Relaxed structures: RuAl(110) on C-ended MoC(0001) (tungsten carbide structure)

The metal film is strained to fit the substrate, and the learned potential PET-MAD placed it. DFT then relaxed the substrate's upper half and the film's two nearest planes, with the rest of the film rigid.

The substrate's slab alone (30 C and 30 Mo atoms), relaxed in r2SCAN+rVV10:
60
Lattice="0 5.0333 0 -14.5298 0 0 0 0 25.885" pbc="T T F"
Mo -11.624 0 5.5
Mo -8.718 0 5.5
Mo -5.812 0 5.5
Mo -2.906 0 5.5
Mo 0 0 5.5
Mo -13.077 2.517 5.5
Mo -10.171 2.517 5.5
Mo -7.265 2.517 5.5
Mo -4.359 2.517 5.5
Mo -1.453 2.517 5.5
C -11.624 1.678 6.826
C -8.718 1.678 6.826
C -5.812 1.678 6.826
C -2.906 1.678 6.826
C 0 1.678 6.826
C -13.077 4.194 6.826
C -10.171 4.194 6.826
C -7.265 4.194 6.826
C -4.359 4.194 6.826
C -1.453 4.194 6.826
Mo -11.624 0 8.279
Mo -8.718 0 8.279
Mo -5.812 0 8.279
Mo -2.906 0 8.279
Mo 0 0 8.279
Mo -13.077 2.517 8.279
Mo -10.171 2.517 8.279
Mo -7.265 2.517 8.279
Mo -4.359 2.517 8.279
Mo -1.453 2.517 8.279
C -11.623 1.679 9.635
C -8.717 1.679 9.635
C -5.811 1.679 9.635
C -2.905 1.679 9.635
C 0.001 1.679 9.635
C -13.076 4.195 9.635
C -10.17 4.195 9.635
C -7.264 4.195 9.634
C -4.358 4.195 9.635
C -1.452 4.195 9.635
Mo -11.623 0 11.148
Mo -8.717 0 11.148
Mo -5.811 0 11.148
Mo -2.905 0 11.148
Mo 0.001 0 11.148
Mo -13.076 2.516 11.148
Mo -10.17 2.516 11.148
Mo -7.264 2.516 11.148
Mo -4.358 2.516 11.148
Mo -1.452 2.516 11.148
C -11.623 1.674 12.229
C -8.717 1.674 12.229
C -5.811 1.674 12.229
C -2.905 1.674 12.229
C 0.001 1.674 12.229
C -13.076 4.19 12.229
C -10.17 4.19 12.229
C -7.264 4.19 12.229
C -4.358 4.19 12.229
C -1.452 4.19 12.229

The strained film alone (24 Al and 24 Ru atoms), relaxed in r2SCAN+rVV10:
48
Lattice="0 5.0333 0 -14.5298 0 0 0 0 25.885" pbc="T T F"
Al -10.599 0.537 14.533
Al -3.334 0.537 14.533
Ru -13.021 1.376 14.52
Ru -5.756 1.376 14.52
Al -8.177 2.215 14.533
Al -0.912 2.215 14.533
Ru -10.599 3.054 14.52
Ru -3.334 3.054 14.52
Al -13.021 3.893 14.533
Al -5.756 3.893 14.533
Ru -8.178 4.731 14.52
Ru -0.913 4.731 14.52
Al -14.232 0.537 16.643
Al -6.967 0.537 16.643
Ru -9.388 1.375 16.643
Ru -2.124 1.375 16.643
Al -11.81 2.214 16.643
Al -4.545 2.214 16.643
Ru -14.232 3.053 16.643
Ru -6.967 3.053 16.643
Al -9.388 3.892 16.643
Al -2.124 3.892 16.643
Ru -11.81 4.731 16.643
Ru -4.545 4.731 16.643
Al -10.6 0.537 18.746
Al -3.335 0.537 18.746
Ru -13.021 1.376 18.746
Ru -5.756 1.376 18.746
Al -8.178 2.214 18.746
Al -0.913 2.214 18.746
Ru -10.599 3.053 18.746
Ru -3.334 3.053 18.746
Al -13.021 3.892 18.746
Al -5.756 3.892 18.746
Ru -8.178 4.731 18.746
Ru -0.913 4.731 18.746
Al -14.232 0.537 20.851
Al -6.967 0.537 20.851
Ru -9.389 1.376 20.851
Ru -2.124 1.376 20.851
Al -11.81 2.214 20.851
Al -4.545 2.214 20.851
Ru -14.232 3.053 20.851
Ru -6.967 3.053 20.851
Al -9.389 3.892 20.851
Al -2.124 3.892 20.851
Ru -11.81 4.731 20.851
Ru -4.545 4.731 20.851
